Relaxed crystal structures

Li3VS4 (P-43m), relaxed in r2SCAN:
{"group": "P-43m", "cell": {"a": 5.932}, "sites": [["Li", "3c", 0, 0.5, 0.5], ["V", "1b", 0.5, 0.5, 0.5], ["S", "4e", 0.291, 0.291, 0.291]]}
